Relaxed surfaces of Bi4GeSe7 (P-3m1)

Miller indices refer to the conventional cell with roughly a = 4.2 Å, c = 23.9 Å. A slab's termination, or an adsorbate's site, needn't be the most stable one. Unless it was free, the lattice is the bulk crystal's, which may come from another functional.

A (0001) slab (8 Bi, 2 Ge and 14 Se atoms), relaxed in RPBE:
24
Lattice="4.1246 0 0 0 7.144 0 0 0 37.4433" pbc="T T F"
Ge 0 7.025 5.138
Se 2.062 1.126 6.305
Se 0 4.863 6.371
Bi 2.062 5.92 8.272
Bi 0 2.332 8.558
Se 0 0.003 9.99
Se 2.062 3.574 10.039
Se 2.062 1.192 15.1
Se 0 4.763 15.1
Bi 0 2.383 16.713
Bi 2.062 5.955 16.713
Se 0 0 18.722
Se 2.062 3.572 18.722
Bi 2.062 1.189 20.73
Bi 0 4.761 20.73
Se 0 2.38 22.343
Se 2.062 5.953 22.343
Se 0 7.142 27.404
Se 2.062 3.569 27.453
Bi 2.062 1.24 28.885
Bi 0 4.796 29.171
Se 0 2.446 31.138
Se 2.062 5.853 31.072
Ge 2.062 3.691 32.305

A (0001) slab with H added as an adsorbate (16 Bi, 4 Ge, 1 H and 28 Se atoms, net moment 0.5 μB), relaxed in RPBE with the first 42 atoms held:
49
Lattice="4.1246 7.144 0 -4.1246 7.144 0 0 0 37.4433" pbc="T T F"
Ge 0 7.025 3.888
Ge 0 14.169 3.888
Se 0 4.863 5.121
Se -2.062 8.27 5.055
Se 2.062 8.27 5.055
Se 0 12.007 5.121
Bi -2.062 5.92 7.022
Bi 2.062 5.92 7.022
Bi 0 2.332 7.308
Bi 0 9.476 7.308
Se 0 0.003 8.74
Se 0 7.147 8.74
Se -2.062 3.574 8.789
Se 2.062 3.574 8.789
Se 0 4.763 13.85
Se 0 11.907 13.85
Se -2.062 8.336 13.85
Se 2.062 8.336 13.85
Bi 0 2.383 15.463
Bi -2.062 5.955 15.463
Bi 2.062 5.955 15.463
Bi 0 9.527 15.463
Se 0 0 17.472
Se -2.062 3.572 17.472
Se 2.062 3.572 17.472
Se 0 7.144 17.472
Bi 0 4.761 19.48
Bi -2.062 8.332 19.48
Bi 2.062 8.332 19.48
Bi 0 11.905 19.48
Se 0 2.38 21.093
Se -2.062 5.953 21.093
Se 2.062 5.953 21.093
Se 0 9.524 21.093
Se 0 7.142 26.154
Se -2.062 10.713 26.203
Se 2.062 10.713 26.203
Se 0 14.286 26.154
Bi -2.062 8.384 27.635
Bi 2.062 8.384 27.635
Bi 0 4.796 27.921
Bi 0 11.94 27.921
Se 2.068 5.858 29.812
Se 0.049 2.445 29.855
Se -0.037 9.565 29.9
Ge 2.046 3.688 31.055
Ge 1.98 9.812 31.536
Se -2.431 5.086 31.984
H -1.375 5.017 33.029

A (0001) slab (16 Bi, 4 Ge and 28 Se atoms), relaxed in RPBE with the first 42 atoms held:
48
Lattice="4.1246 7.144 0 -4.1246 7.144 0 0 0 37.4433" pbc="T T F"
Ge 0 7.025 3.888
Ge 0 14.169 3.888
Se 0 4.863 5.121
Se -2.062 8.27 5.055
Se 2.062 8.27 5.055
Se 0 12.007 5.121
Bi -2.062 5.92 7.022
Bi 2.062 5.92 7.022
Bi 0 2.332 7.308
Bi 0 9.476 7.308
Se 0 0.003 8.74
Se 0 7.147 8.74
Se -2.062 3.574 8.789
Se 2.062 3.574 8.789
Se 0 4.763 13.85
Se 0 11.907 13.85
Se -2.062 8.336 13.85
Se 2.062 8.336 13.85
Bi 0 2.383 15.463
Bi -2.062 5.955 15.463
Bi 2.062 5.955 15.463
Bi 0 9.527 15.463
Se 0 0 17.472
Se -2.062 3.572 17.472
Se 2.062 3.572 17.472
Se 0 7.144 17.472
Bi 0 4.761 19.48
Bi -2.062 8.332 19.48
Bi 2.062 8.332 19.48
Bi 0 11.905 19.48
Se 0 2.38 21.093
Se -2.062 5.953 21.093
Se 2.062 5.953 21.093
Se 0 9.524 21.093
Se 0 7.142 26.154
Se -2.062 10.713 26.203
Se 2.062 10.713 26.203
Se 0 14.286 26.154
Bi -2.062 8.384 27.635
Bi 2.062 8.384 27.635
Bi 0 4.796 27.921
Bi 0 11.94 27.921
Se -2.061 5.853 29.835
Se 2.061 5.855 29.833
Se 0.001 2.435 29.887
Se -0.001 9.58 29.888
Ge -2.062 3.682 31.032
Ge 2.062 3.685 31.032
